Relaxed crystal structures

HfCd (P4/mmm), relaxed in r2SCAN:
{"group": "P4/mmm", "cell": {"a": 3.092, "c": 4.347}, "sites": [["Hf", "1a", 0, 0, 0], ["Cd", "1d", 0.5, 0.5, 0.5]]}

HfHg (Pm-3m), relaxed in r2SCAN:
{"group": "Pm-3m", "cell": {"a": 3.462}, "sites": [["Hf", "1a", 0, 0, 0], ["Hg", "1b", 0.5, 0.5, 0.5]]}
